Relaxed structures from a DFT study of Ca on Si's site in SiC (P63mc)

They can include metastable forms and reference structures, such as a clean host or a free molecule. Learned potentials proposed many of the starting structures, and made any amorphous part.

A periodic cell (C48CaSi47, charge -2), relaxed in r2SCAN:
96
Lattice="0 0 10.0772 9.2335 5.3309 0 0 10.6619 0" pbc="T T T"
Si 3.078 5.332 0.006
Si 6.156 10.662 0.006
C 1.537 2.666 1.887
C 4.618 2.667 1.884
C -0.001 5.33 1.884
C 3.077 5.331 1.893
C 6.156 5.329 1.887
C 1.54 7.998 1.886
C 4.615 7.996 1.884
C 7.696 7.997 1.886
C 3.078 10.661 1.887
C 6.155 10.662 1.893
C 7.694 13.328 1.887
C 0 0 2.188
Si 3.073 1.775 2.512
Si 1.537 4.441 2.513
Si 4.617 4.443 2.513
Si 0 7.112 2.513
Si 3.075 7.108 2.514
Si 6.158 7.105 2.512
Si 4.614 9.773 2.513
Si 7.693 9.771 2.513
Si 6.156 12.44 2.513
Si 7.705 4.449 2.561
Si 9.232 7.094 2.561
Si 1.527 9.78 2.561
C 3.073 1.775 4.412
C 4.607 4.436 4.405
C 1.536 4.454 4.406
C 0 7.113 4.412
C 3.087 7.103 4.406
C 6.159 7.105 4.412
C 4.625 9.767 4.406
C 7.694 9.784 4.406
C 6.145 12.435 4.405
C 7.666 4.426 4.46
C 9.232 7.141 4.46
C 1.567 9.757 4.461
Si 1.537 2.683 5.044
Si 4.611 2.662 5.039
Si -0.001 5.339 5.039
Si 3.078 5.331 5.034
Si 6.142 5.321 5.044
Si 1.554 7.989 5.045
Si 4.623 7.993 5.039
Si 7.696 8.014 5.044
Si 3.092 10.653 5.044
Si 6.155 10.663 5.035
Si 7.68 13.321 5.044
Si 0 0 5.058
C 1.546 2.692 6.908
C 4.614 2.665 6.928
C -0.001 5.333 6.927
C 3.078 5.331 6.918
C 6.129 5.324 6.907
C 1.558 7.976 6.908
C 4.619 7.995 6.927
C 7.686 8.023 6.908
C 3.105 10.655 6.908
C 6.156 10.662 6.918
C 7.676 13.308 6.908
C 0 0 6.979
Si 1.595 0.92 7.557
Si 0 3.55 7.554
Si 3.082 3.56 7.569
Si 6.161 3.557 7.554
Si 1.543 6.212 7.569
Si 4.611 6.22 7.569
Si 7.64 6.252 7.556
Si 0.002 8.822 7.557
Si 3.075 8.887 7.553
Si 6.152 8.892 7.569
Si 7.692 11.545 7.569
Si 4.625 11.552 7.569
C 1.848 1.066 9.327
C 7.388 6.399 9.327
C 0.003 8.531 9.328
C 0 3.541 9.449
C 6.17 3.563 9.449
C 3.067 8.891 9.448
C 3.119 3.6 9.46
C 1.56 6.16 9.46
C 4.558 6.232 9.46
C 6.116 8.933 9.46
C 7.677 11.495 9.46
C 4.678 11.564 9.46
Ca 0 0.001 9.999
Si 1.588 2.682 10.054
Si 4.63 2.674 10.068
Si -0.001 5.315 10.068
Si 6.116 5.365 10.054
Si 1.532 7.945 10.054
Si 4.603 8.004 10.068
Si 7.645 8.016 10.054
Si 3.118 10.696 10.054
Si 7.705 13.277 10.054

A periodic cell (C48CaSi47, atomic moments summing to 1.2 μB), relaxed in r2SCAN:
96
Lattice="0 0 10.0772 9.2335 5.3309 0 0 10.6619 0" pbc="T T T"
Si 1.573 2.731 0.021
Si 4.627 2.672 0.004
Si 3.077 5.331 0.014
Si 6.092 5.338 0.013
Si 1.569 7.938 0.015
Si 4.608 7.998 0.001
Si 7.658 8.051 0.014
Si 3.15 10.658 0.021
Si 6.155 10.661 0.014
Si 9.23 10.654 0.001
Si 7.669 13.268 0.013
C 1.537 2.666 1.9
C 4.618 2.667 1.887
C 3.076 5.33 1.894
C 6.154 5.33 1.897
C 1.542 7.997 1.897
C 4.615 7.996 1.886
C 7.696 7.999 1.897
C 3.077 10.661 1.9
C 6.153 10.662 1.894
C 9.232 10.66 1.886
C 7.693 13.327 1.897
C 0 0.001 2.096
Si 3.078 1.778 2.522
Si 1.535 4.446 2.524
Si 4.614 4.441 2.523
Si -0.001 7.107 2.52
Si 3.079 7.106 2.523
Si 6.154 7.108 2.52
Si 4.617 9.77 2.524
Si 7.693 9.776 2.523
Si 6.153 12.438 2.523
Si 7.711 4.453 2.55
Si 9.23 7.087 2.553
Si 1.518 9.782 2.553
C 3.075 1.776 4.416
C 4.609 4.437 4.41
C 1.536 4.452 4.411
C 0 7.112 4.415
C 3.086 7.104 4.41
C 6.159 7.106 4.414
C 4.624 9.767 4.411
C 7.695 9.783 4.41
C 6.147 12.435 4.41
C -0.001 1.798 4.457
C 7.677 4.432 4.455
C 1.557 9.763 4.457
Si 1.539 2.681 5.034
Si 4.614 2.664 5.037
Si -0.001 5.337 5.038
Si 3.078 5.331 5.032
Si 6.143 5.324 5.034
Si 1.552 7.989 5.035
Si 4.622 7.993 5.038
Si 7.694 8.012 5.035
Si 3.091 10.655 5.034
Si 6.156 10.662 5.032
Si 7.682 13.32 5.034
Si 0 0 5.054
C 1.548 2.695 6.91
C 4.617 2.666 6.927
C 0 5.333 6.928
C 3.078 5.332 6.917
C 6.127 5.324 6.908
C 1.559 7.976 6.909
C 4.618 7.996 6.928
C 7.687 8.025 6.909
C 3.107 10.655 6.91
C 6.156 10.662 6.917
C 7.674 13.306 6.909
C 9.231 5.33 7.021
Si 1.605 0.927 7.506
Si 7.624 6.26 7.523
Si 0 8.804 7.522
Si -0.001 3.556 7.55
Si 3.089 3.567 7.555
Si 6.157 3.555 7.551
Si 1.545 6.209 7.558
Si 4.604 6.221 7.56
Si 3.079 8.883 7.551
Si 6.149 8.896 7.559
Si 7.689 11.538 7.559
Si 4.633 11.553 7.555
C 1.894 1.093 9.329
C 7.361 6.416 9.337
C 0.004 8.496 9.336
C 3.111 3.584 9.452
C 6.17 3.562 9.451
C 1.553 6.174 9.452
C 4.564 6.228 9.454
C 3.068 8.889 9.451
C 6.122 8.921 9.452
C 9.232 8.874 9.451
C 7.676 11.5 9.455
C 4.657 11.564 9.451
Ca 0.006 0.003 9.88

A periodic cell (C48CaSi47, charge +2, atomic moments summing to 1.1 μB), relaxed in r2SCAN:
96
Lattice="0 0 10.0772 9.2335 5.3309 0 0 10.6619 0" pbc="T T T"
Si 1.565 2.745 0.021
Si 4.618 2.666 0.002
Si -0.001 5.329 0.001
Si 3.079 5.33 0.012
Si 6.074 5.315 0.02
Si 1.597 7.935 0.021
Si 4.615 7.998 0.001
Si 7.669 8.078 0.02
Si 3.159 10.648 0.021
Si 6.156 10.662 0.01
Si 7.64 13.261 0.02
C 1.539 2.673 1.896
C 4.612 2.663 1.882
C 0 5.337 1.882
C 3.078 5.331 1.887
C 6.15 5.327 1.895
C 1.546 7.994 1.895
C 4.622 7.994 1.882
C 7.695 8.005 1.895
C 3.083 10.659 1.896
C 6.155 10.662 1.886
C 7.689 13.324 1.895
C 0 0.001 2.224
Si 3.078 1.778 2.524
Si 4.603 4.433 2.526
Si 1.536 4.458 2.526
Si 3.091 7.101 2.525
Si 6.153 7.109 2.524
Si 4.628 9.764 2.525
Si 7.694 9.79 2.525
Si 6.14 12.432 2.525
Si 9.232 12.436 2.524
Si 7.649 4.417 2.57
Si 9.232 7.16 2.568
Si 1.582 9.748 2.569
C 3.076 1.777 4.411
C 4.608 4.437 4.407
C 1.537 4.453 4.407
C 0 7.111 4.411
C 3.087 7.104 4.407
C 6.158 7.108 4.411
C 4.625 9.768 4.407
C 7.695 9.785 4.407
C 6.146 12.435 4.407
C 0 1.792 4.462
C 7.683 4.436 4.462
C 1.551 9.767 4.463
Si 1.552 2.687 5.032
Si 4.615 2.665 5.036
Si 0 5.334 5.036
Si 3.078 5.331 5.032
Si 6.131 5.331 5.032
Si 1.552 7.976 5.032
Si 4.62 7.996 5.036
Si 7.683 8.019 5.032
Si 3.103 10.663 5.033
Si 6.156 10.663 5.032
Si 7.683 13.307 5.032
Si 0.001 0.002 5.061
C 1.545 2.69 6.908
C 4.617 2.666 6.925
C 0 5.332 6.924
C 3.078 5.331 6.916
C 6.131 5.324 6.907
C 1.557 7.979 6.907
C 4.617 7.996 6.924
C 7.689 8.021 6.907
C 3.102 10.656 6.907
C 6.155 10.662 6.915
C 7.676 13.31 6.907
C 0 0 7.03
Si 1.605 0.926 7.499
Si 0.001 3.558 7.543
Si 3.089 3.566 7.545
Si 6.154 3.553 7.543
Si 1.545 6.206 7.544
Si 4.602 6.223 7.544
Si 7.628 6.258 7.499
Si 0.001 8.809 7.498
Si 3.082 8.884 7.542
Si 6.147 8.897 7.545
Si 7.69 11.535 7.545
Si 4.633 11.554 7.545
C 1.879 1.087 9.338
C 7.354 6.42 9.338
C 0.003 8.481 9.336
C 0 3.55 9.447
C 3.106 3.58 9.444
C 6.163 3.558 9.446
C 1.55 6.184 9.443
C 4.579 6.232 9.443
C 3.074 8.889 9.447
C 6.129 8.912 9.443
C 7.684 11.508 9.444
C 4.654 11.562 9.444
Ca -0.001 10.653 9.962

A periodic cell (C48CaSi47, charge -1, atomic moments summing to 0.6 μB), relaxed in r2SCAN:
96
Lattice="0 0 10.0772 9.2335 5.3309 0 0 10.6619 0" pbc="T T T"
Si 4.626 2.671 -0.001
Si 3.084 5.325 0.012
Si 6.091 5.349 0.004
Si 1.57 7.941 0
Si 7.661 8.056 0.002
Si 6.153 10.668 0.012
Si 7.684 13.263 0.003
C 1.542 2.667 1.893
C 4.621 2.669 1.888
C 0.004 5.332 1.885
C 3.081 5.332 1.895
C 6.159 5.332 1.895
C 1.546 8 1.892
C 4.618 8 1.886
C 7.7 8.002 1.893
C 3.079 10.664 1.893
C 6.157 10.665 1.895
C 7.697 13.33 1.894
C 0.001 0.002 2.141
Si 3.076 1.777 2.52
Si 1.54 4.44 2.518
Si 4.618 4.442 2.521
Si 0.005 7.111 2.517
Si 3.081 7.109 2.52
Si 6.159 7.112 2.517
Si 4.614 9.777 2.518
Si 7.696 9.778 2.52
Si 6.155 12.441 2.521
Si 0.005 1.761 2.556
Si 7.712 4.453 2.564
Si 1.526 9.787 2.555
C 3.075 1.777 4.418
C 4.61 4.438 4.41
C 1.539 4.452 4.409
C 0.002 7.114 4.413
C 3.09 7.104 4.409
C 6.161 7.109 4.413
C 4.625 9.77 4.409
C 7.697 9.787 4.409
C 6.147 12.437 4.41
C 0.001 1.804 4.46
C 7.672 4.431 4.462
C 1.562 9.762 4.46
Si 1.54 2.681 5.047
Si 4.612 2.664 5.043
Si 0.003 5.338 5.039
Si 3.079 5.331 5.035
Si 6.143 5.325 5.039
Si 1.556 7.991 5.037
Si 4.624 7.997 5.038
Si 7.698 8.015 5.037
Si 3.091 10.656 5.047
Si 6.155 10.664 5.035
Si 7.682 13.321 5.04
Si 0.002 0.002 5.06
C 1.546 2.69 6.915
C 4.615 2.666 6.932
C 0.001 5.335 6.928
C 3.077 5.331 6.918
C 6.125 5.326 6.91
C 1.563 7.976 6.906
C 4.619 7.997 6.928
C 7.687 8.029 6.906
C 3.102 10.657 6.915
C 6.155 10.665 6.919
C 7.675 13.307 6.91
C 9.232 5.331 7.004
Si 7.633 6.26 7.521
Si 0.004 8.812 7.527
Si 1.601 0.925 7.571
Si 0.005 3.554 7.555
Si 3.083 3.561 7.57
Si 6.158 3.555 7.552
Si 1.546 6.212 7.564
Si 4.603 6.223 7.562
Si 3.079 8.89 7.556
Si 6.151 8.898 7.562
Si 7.692 11.54 7.564
Si 4.625 11.553 7.569
C 7.344 6.436 9.321
C 0.014 8.485 9.325
C 1.805 1.042 9.355
C 0.006 3.546 9.452
C 3.115 3.592 9.462
C 6.177 3.566 9.452
C 1.565 6.171 9.456
C 4.565 6.236 9.455
C 3.074 8.896 9.452
C 6.124 8.931 9.455
C 7.682 11.497 9.457
C 4.669 11.563 9.461
Ca 9.155 5.294 9.935
Si 1.583 2.673 10.067
Si 0.007 5.32 10.074
Si 4.607 8.009 10.074
Si 3.107 10.697 10.067

A periodic cell (C48CaSi47, charge +1, atomic moments summing to 1.8 μB), relaxed in r2SCAN:
96
Lattice="0 0 10.0772 9.2335 5.3309 0 0 10.6619 0" pbc="T T T"
Si 1.575 2.736 0.013
Si 4.626 2.671 0
Si 3.079 5.333 0.008
Si 6.083 5.329 0.009
Si 1.579 7.935 0.011
Si 7.661 8.061 0.011
Si 3.156 10.657 0.013
Si 6.158 10.661 0.008
Si 7.657 13.264 0.01
C 1.539 2.668 1.894
C 4.616 2.665 1.884
C -0.001 5.331 1.883
C 3.077 5.33 1.887
C 6.151 5.329 1.893
C 1.543 7.995 1.893
C 4.616 7.996 1.882
C 7.694 8.001 1.893
C 3.079 10.661 1.894
C 6.154 10.662 1.887
C 7.692 13.324 1.893
C 9.231 5.331 2.211
Si 3.08 1.779 2.523
Si 4.607 4.438 2.522
Si 1.538 4.452 2.522
Si 3.085 7.102 2.522
Si 6.15 7.109 2.521
Si 4.623 9.768 2.522
Si 7.692 9.783 2.522
Si 6.146 12.434 2.522
Si 9.232 12.434 2.522
Si 7.662 4.424 2.565
Si 9.23 7.142 2.566
Si 1.565 9.755 2.566
C 3.076 1.776 4.413
C 4.61 4.438 4.407
C 1.538 4.451 4.407
C 0 7.109 4.413
C 3.084 7.105 4.407
C 6.156 7.108 4.412
C 4.622 9.769 4.407
C 7.695 9.781 4.407
C 6.148 12.435 4.407
C -0.001 1.794 4.46
C 7.679 4.434 4.46
C 1.552 9.765 4.46
Si 1.546 2.683 5.035
Si 4.616 2.665 5.035
Si 0 5.333 5.036
Si 3.079 5.332 5.03
Si 6.137 5.33 5.036
Si 1.55 7.982 5.036
Si 4.618 7.996 5.036
Si 7.686 8.013 5.037
Si 3.096 10.66 5.035
Si 6.156 10.661 5.03
Si 7.684 13.312 5.036
Si -0.001 0.001 5.064
C 1.547 2.691 6.91
C 4.618 2.666 6.924
C 0 5.33 6.924
C 3.077 5.332 6.912
C 6.13 5.325 6.91
C 1.556 7.978 6.911
C 4.615 7.997 6.924
C 7.687 8.021 6.911
C 3.103 10.657 6.91
C 6.155 10.661 6.913
C 7.677 13.308 6.91
C -0.001 0 7.017
Si 1.6 0.924 7.505
Si 0.001 3.555 7.546
Si 3.09 3.567 7.55
Si 6.157 3.554 7.547
Si 7.634 6.254 7.515
Si 0 8.816 7.515
Si 3.079 8.885 7.546
Si 4.633 11.554 7.55
Si 1.544 6.206 7.551
Si 4.602 6.223 7.551
Si 6.146 8.896 7.551
Si 7.69 11.535 7.552
C 1.881 1.086 9.333
C 7.369 6.41 9.34
C 0.003 8.506 9.339
C 0 3.542 9.447
C 3.112 3.584 9.447
C 6.168 3.561 9.447
C 1.55 6.177 9.446
C 4.57 6.233 9.448
C 3.068 8.891 9.447
C 6.123 8.917 9.446
C 7.683 11.502 9.448
C 4.658 11.565 9.446
Ca 0.01 0.005 9.969
Si 4.608 8 10.074
Si 9.232 10.653 10.076

A periodic cell (C48CaSi47, charge -2), relaxed in r2SCAN:
96
Lattice="0 0 10.0772 9.2335 5.3309 0 0 10.6619 0" pbc="T T T"
Si 1.588 2.693 0
Si 4.63 2.68 0.004
Si 0 5.316 0.008
Si 3.097 5.335 0.004
Si 6.169 5.338 0.008
Si 1.534 7.976 0.004
Si 4.603 8.011 0.004
Si 7.644 8.026 -0.001
Si 3.065 10.669 0.008
Si 6.136 10.667 0.004
Si 7.701 13.308 0.004
C 1.812 2.823 1.78
C 7.415 8.158 1.778
C 0.001 10.34 1.778
C 6.172 5.34 1.893
C 3.119 5.369 1.889
C 1.554 7.937 1.889
C 4.56 8.011 1.889
C 9.231 10.644 1.892
C 3.062 10.669 1.891
C 6.112 10.705 1.889
C 4.672 13.344 1.888
C 7.68 13.271 1.889
Si 3.108 1.818 2.495
Si 1.59 4.448 2.495
Si 4.633 4.452 2.51
Si 3.076 7.106 2.514
Si 6.119 7.149 2.495
Ca 9.228 7.105 2.516
Si 1.519 9.721 2.495
Si 4.596 9.783 2.509
Si 7.639 9.783 2.495
Si 6.153 12.438 2.514
Si 9.231 12.416 2.51
Si 7.713 15.053 2.495
C 3.076 1.784 4.411
C 1.544 4.438 4.412
C 4.621 4.445 4.41
C -0.001 7.102 4.409
C 3.077 7.107 4.408
C 6.155 7.115 4.412
C 1.532 9.769 4.411
C 4.611 9.776 4.409
C 7.687 9.769 4.411
C 6.155 12.438 4.408
C 7.701 15.1 4.412
C 9.232 7.107 4.749
Si 4.617 2.666 5.029
Si -0.001 5.319 5.024
Si 3.079 5.33 5.029
Si 6.166 5.337 5.024
Si 1.539 7.995 5.028
Si 4.615 7.997 5.028
Si 3.068 10.667 5.024
Si 6.154 10.662 5.028
Si 7.695 13.325 5.029
Si 0 0.01 5.09
Si 1.529 2.66 5.09
Si 7.703 7.991 5.091
C 0 5.324 6.921
C 3.088 5.338 6.915
C 6.161 5.333 6.921
C 1.541 7.983 6.914
C 4.605 8.001 6.914
C 3.072 10.665 6.921
C 6.146 10.669 6.914
C 4.629 13.332 6.914
C 7.694 13.314 6.915
C 1.572 2.684 6.979
C 7.661 8.016 6.98
C 0 10.622 6.979
Si 1.536 0.89 7.578
Si 0.001 3.55 7.578
Si 3.106 3.57 7.56
Si 1.544 6.21 7.552
Si 4.624 6.228 7.552
Si 7.699 6.221 7.578
Si 0.002 8.853 7.559
Si 3.069 8.886 7.552
Si 6.128 8.901 7.559
Si 7.691 11.541 7.552
Si 4.612 11.559 7.553
Si 6.167 14.216 7.553
C 3.125 3.581 9.417
C 1.546 6.204 9.448
C 4.629 6.232 9.448
C 0.001 8.831 9.417
C 3.062 8.888 9.448
C 6.11 8.912 9.417
C 7.69 11.535 9.448
C 4.607 11.564 9.448
C 6.174 14.219 9.448
C 1.536 0.891 9.465
C 0.001 3.549 9.466
C 7.701 6.223 9.466
Si 0.001 10.603 10.076

A periodic cell (C48CaSi47, atomic moments summing to 1.2 μB), relaxed in r2SCAN:
96
Lattice="0 0 10.0772 9.2335 5.3309 0 0 10.6619 0" pbc="T T T"
Si 1.572 2.684 0.01
Si 4.625 2.676 0.001
Si 0.003 5.328 0.002
Si 3.092 5.332 0.001
Si 6.162 5.335 -0.001
Si 3.077 10.666 0.002
C 1.712 2.764 1.82
C 7.381 8.188 1.756
C 0.009 10.298 1.757
C 0.005 5.324 1.889
C 6.17 5.339 1.892
C 3.103 5.353 1.885
C 1.551 7.953 1.882
C 4.564 8.013 1.881
C 3.074 10.669 1.889
C 6.122 10.695 1.882
C 4.648 13.338 1.885
C 7.683 13.273 1.881
Si 3.089 1.809 2.502
Si 1.572 4.435 2.502
Si 4.621 4.445 2.516
Si 0.003 7.093 2.515
Si 3.075 7.095 2.52
Si 6.085 7.124 2.512
Si 1.571 9.723 2.515
Si 4.605 9.784 2.514
Si 7.665 9.828 2.514
Si 6.143 12.443 2.52
Si 7.675 15.036 2.512
Ca 9.108 7.039 2.554
C 3.086 1.784 4.411
C 1.549 4.445 4.411
C 4.624 4.446 4.411
C 0.005 7.108 4.409
C 3.083 7.108 4.408
C 6.16 7.115 4.41
C 1.544 9.771 4.412
C 4.619 9.777 4.409
C 7.695 9.779 4.411
C 6.159 12.442 4.408
C 7.703 15.104 4.41
C 0.006 1.78 4.786
Si 4.625 2.67 5.035
Si 0.011 5.33 5.033
Si 3.086 5.334 5.035
Si 6.161 5.333 5.035
Si 1.546 7.99 5.032
Si 4.613 8.002 5.032
Si 3.083 10.671 5.033
Si 6.154 10.67 5.032
Si 7.699 13.32 5.033
Si 1.578 2.687 5.081
Si 7.671 8.021 5.091
Si 0.011 10.628 5.092
C 0.005 5.33 6.921
C 3.09 5.338 6.918
C 6.164 5.335 6.922
C 1.546 7.988 6.915
C 4.61 8 6.915
C 3.08 10.666 6.922
C 6.152 10.672 6.915
C 4.63 13.333 6.919
C 7.695 13.319 6.915
C 1.567 2.681 6.969
C 7.676 8.014 6.975
C 0.007 10.636 6.976
Si 0.011 3.56 7.57
Si 3.109 3.571 7.564
Si 1.548 6.214 7.554
Si 4.624 6.226 7.554
Si 7.698 6.221 7.566
Si 0.005 8.85 7.551
Si 3.075 8.889 7.552
Si 6.128 8.905 7.55
Si 7.697 11.544 7.551
Si 1.551 11.556 7.57
Si 4.617 11.56 7.554
Si 6.166 14.218 7.554
C 3.109 3.571 9.431
C 1.548 6.21 9.448
C 4.628 6.228 9.449
C 0.003 8.838 9.421
C 3.069 8.889 9.446
C 6.116 8.91 9.421
C 7.694 11.54 9.445
C 4.614 11.562 9.448
C 6.17 14.22 9.449
C 1.545 0.892 9.459
C 0.006 3.556 9.459
C 7.702 6.224 9.461
Si 7.664 8.027 10.023
Si 0.011 10.621 10.024
Si 1.543 7.981 10.073
Si 4.603 8.004 10.071
Si 6.145 10.673 10.073
Si 7.695 13.311 10.072

A periodic cell (C48CaSi47, charge +2, atomic moments summing to 2.3 μB), relaxed in r2SCAN:
96
Lattice="0 0 10.0772 9.2335 5.3309 0 0 10.6619 0" pbc="T T T"
C 1.859 2.848 1.758
C 7.373 8.179 1.756
C 9.231 15.623 1.759
C -0.001 5.313 1.886
C 6.166 5.338 1.889
C 3.116 5.357 1.877
C 1.54 7.949 1.876
C 4.573 8.018 1.875
C 3.064 10.668 1.888
C 6.117 10.689 1.876
C 4.659 13.347 1.878
C 7.693 13.28 1.876
Ca -0.001 1.782 2.512
Si 4.627 4.448 2.525
Si 1.576 4.514 2.528
Si 3.076 7.107 2.524
Si 6.071 7.102 2.527
Si 1.582 9.704 2.528
Si 4.602 9.781 2.523
Si 7.655 9.845 2.527
Si 3.159 12.434 2.529
Si 6.155 12.439 2.526
Si 9.231 12.421 2.524
Si 7.646 15.036 2.53
C 3.079 1.777 4.415
C 1.541 4.443 4.413
C 4.619 4.444 4.412
C -0.001 7.104 4.412
C 3.076 7.108 4.407
C 6.152 7.108 4.414
C 1.538 9.772 4.414
C 4.613 9.775 4.411
C 7.692 9.774 4.413
C 6.156 12.439 4.409
C 7.694 15.102 4.416
C 9.232 7.106 4.795
Si 0 5.333 5.046
Si 3.088 5.338 5.04
Si 6.152 5.329 5.048
Si 1.54 7.984 5.041
Si 4.604 8.002 5.04
Si 3.08 10.66 5.048
Si 6.145 10.669 5.04
Si 4.628 13.333 5.042
Si 7.694 13.314 5.042
Si 1.594 2.697 5.098
Si 7.639 8.027 5.098
Si 0 10.598 5.1
C 0 5.327 6.927
C 3.084 5.335 6.919
C 6.158 5.332 6.929
C 1.54 7.988 6.921
C 4.609 7.999 6.919
C 3.075 10.664 6.929
C 6.149 10.667 6.919
C 4.624 13.33 6.921
C 7.694 13.319 6.921
C 1.553 2.673 6.973
C 7.679 8.005 6.972
C 0 10.645 6.975
Si 6.127 8.902 7.549
Si 0 3.563 7.566
Si 3.107 3.57 7.551
Si 1.544 6.213 7.552
Si 4.619 6.226 7.553
Si 7.687 6.215 7.567
Si 0.001 8.852 7.553
Si 3.072 8.884 7.553
Si 1.547 11.545 7.568
Si 7.691 11.544 7.553
Si 4.615 11.556 7.554
Si 6.164 14.214 7.554
C 3.12 3.577 9.431
C 1.546 6.206 9.447
C 4.626 6.23 9.447
C 0.002 8.837 9.434
C 3.065 8.887 9.447
C 6.115 8.909 9.43
C 7.692 11.537 9.447
C 4.61 11.561 9.448
C 6.17 14.218 9.448
C 1.539 0.888 9.466
C 0.001 3.553 9.464
C 7.694 6.219 9.465
Si 1.577 2.687 9.999
Si 7.657 8.017 9.998
Si 9.232 15.951 10
Si 0.001 5.334 10.071
Si 3.093 5.343 10.066
Si 6.151 5.328 10.072
Si 1.545 7.975 10.065
Si 4.598 8.002 10.064
Si 3.081 10.66 10.071
Si 6.141 10.675 10.065
Si 4.636 13.332 10.067
Si 7.69 13.306 10.065

A periodic cell (C48CaSi47, charge -1, atomic moments summing to 0.6 μB), relaxed in r2SCAN:
96
Lattice="0 0 10.0772 9.2335 5.3309 0 0 10.6619 0" pbc="T T T"
Si 1.592 2.686 0.009
Si 4.629 2.678 0.004
Si 0.003 5.323 0.006
Si 3.096 5.33 0.005
Si 6.166 5.335 0.005
Si 1.538 7.977 0.004
Si 3.07 10.667 0.009
Si 7.701 13.31 0.002
C 7.31 8.23 1.735
C 1.769 2.796 1.8
C 0.012 10.349 1.789
C 0.006 5.318 1.892
C 6.179 5.336 1.895
C 3.119 5.359 1.89
C 1.56 7.946 1.89
C 4.561 8.014 1.884
C 3.068 10.666 1.891
C 6.112 10.699 1.885
C 4.661 13.336 1.889
C 7.682 13.272 1.889
Si 3.092 1.81 2.504
Si 1.591 4.437 2.505
Si 4.63 4.441 2.518
Si 0.006 7.093 2.516
Si 3.072 7.096 2.519
Si 6.069 7.114 2.525
Ca 9.104 7.132 2.45
Si 1.532 9.727 2.506
Si 4.592 9.786 2.517
Si 7.654 9.849 2.526
Si 6.151 12.445 2.519
Si 7.718 15.044 2.506
C 3.082 1.782 4.415
C 1.549 4.438 4.415
C 4.625 4.442 4.414
C 0.005 7.103 4.412
C 3.082 7.105 4.41
C 6.16 7.113 4.418
C 1.54 9.768 4.414
C 4.617 9.774 4.412
C 7.695 9.77 4.419
C 6.159 12.438 4.41
C 7.705 15.099 4.413
C 0.002 1.776 4.696
Si 0.013 5.324 5.033
Si 3.083 5.328 5.035
Si 6.169 5.327 5.032
Si 1.544 7.995 5.032
Si 4.615 7.998 5.035
Si 3.072 10.668 5.029
Si 6.155 10.664 5.034
Si 4.619 13.325 5.034
Si 7.7 13.324 5.034
Si 0.008 0.013 5.08
Si 1.531 2.655 5.076
Si 7.715 7.988 5.092
C 0.006 5.324 6.926
C 3.091 5.335 6.92
C 6.166 5.332 6.925
C 1.545 7.983 6.917
C 4.609 7.998 6.918
C 3.077 10.664 6.923
C 6.151 10.668 6.918
C 4.631 13.33 6.919
C 7.697 13.315 6.917
C 1.572 2.678 6.97
C 7.671 8.012 6.979
C 0.007 10.626 6.971
Si 6.134 8.899 7.548
Si 1.542 0.89 7.576
Si 0.013 3.55 7.57
Si 3.104 3.564 7.56
Si 1.549 6.211 7.555
Si 4.625 6.223 7.553
Si 7.707 6.215 7.57
Si 0.006 8.855 7.556
Si 3.071 8.887 7.552
Si 7.697 11.543 7.553
Si 4.614 11.558 7.553
Si 6.169 14.214 7.554
C 3.12 3.575 9.424
C 4.629 6.229 9.45
C 0.003 8.834 9.419
C 3.065 8.886 9.448
C 6.107 8.914 9.42
C 7.693 11.537 9.449
C 4.61 11.563 9.449
C 0.007 3.552 9.466
C 1.549 6.204 9.452
C 7.707 6.219 9.47
C 1.54 11.549 9.466
C 6.174 14.219 9.452
Si 7.651 8.028 10.002
Si 4.595 8.005 10.073
Si 0.015 10.598 10.073
Si 6.138 10.677 10.074

A periodic cell (C48CaSi47, charge +1, atomic moments summing to 1.8 μB), relaxed in r2SCAN:
96
Lattice="0 0 10.0772 9.2335 5.3309 0 0 10.6619 0" pbc="T T T"
Si 6.156 5.331 -0.001
C 1.857 2.849 1.758
C 7.391 8.172 1.766
C 0 10.311 1.766
C 6.167 5.337 1.892
C 3.112 5.357 1.881
C 1.544 7.953 1.881
C 4.569 8.011 1.882
C 9.232 10.649 1.89
C 3.067 10.666 1.89
C 6.12 10.689 1.881
C 4.655 13.343 1.88
C 7.684 13.278 1.882
Ca 0.008 1.781 2.497
Si 4.627 4.449 2.522
Si 1.575 4.505 2.526
Si 3.077 7.109 2.524
Si 6.087 7.112 2.523
Si 1.567 9.713 2.524
Si 4.603 9.777 2.52
Si 7.657 9.829 2.524
Si 3.149 12.438 2.526
Si 6.156 12.437 2.524
Si 9.23 12.425 2.52
Si 7.665 15.043 2.523
C 3.079 1.78 4.416
C 1.542 4.442 4.416
C 4.62 4.444 4.412
C 3.076 7.107 4.409
C 6.151 7.111 4.415
C 1.537 9.768 4.415
C 4.612 9.775 4.411
C 7.689 9.774 4.415
C 6.154 12.438 4.409
C 9.232 12.434 4.411
C 7.695 15.099 4.415
C 9.232 7.107 4.762
Si 4.626 2.67 5.039
Si -0.001 5.33 5.043
Si 3.087 5.336 5.039
Si 6.156 5.331 5.042
Si 1.539 7.986 5.038
Si 4.607 8 5.038
Si 3.077 10.661 5.043
Si 6.147 10.666 5.038
Si 7.693 13.317 5.038
Si 1.572 2.684 5.092
Si 7.66 8.016 5.088
Si 0 10.622 5.089
C 0 5.327 6.927
C 3.085 5.336 6.92
C 6.159 5.332 6.927
C 1.54 7.986 6.919
C 4.607 7.999 6.919
C 3.074 10.663 6.927
C 6.148 10.667 6.919
C 4.625 13.33 6.92
C 7.693 13.317 6.919
C 1.559 2.677 6.972
C 7.674 8.008 6.97
C 0 10.637 6.97
Si 0 3.558 7.566
Si 3.106 3.57 7.553
Si 1.544 6.213 7.554
Si 4.621 6.226 7.553
Si 7.692 6.217 7.566
Si 0 8.852 7.553
Si 3.07 8.884 7.554
Si 6.127 8.9 7.552
Si 1.543 11.547 7.566
Si 7.691 11.543 7.554
Si 4.614 11.557 7.554
Si 6.164 14.215 7.553
C 3.12 3.578 9.429
C 1.544 6.207 9.449
C 4.627 6.23 9.449
C 0 8.837 9.427
C 3.065 8.887 9.448
C 6.115 8.908 9.427
C 7.691 11.537 9.448
C 4.609 11.56 9.448
C 6.17 14.218 9.449
C 1.538 0.888 9.463
C -0.001 3.553 9.463
C 7.697 6.22 9.462
Si 1.576 2.687 10.008
Si 7.654 8.018 10.018
Si 9.232 15.946 10.018
Si 0 5.331 10.076
Si 3.093 5.342 10.07
Si 1.54 7.978 10.071
Si 4.598 8.004 10.071
Si 3.078 10.661 10.076
Si 6.141 10.672 10.07
Si 4.634 13.334 10.07
Si 7.692 13.307 10.071
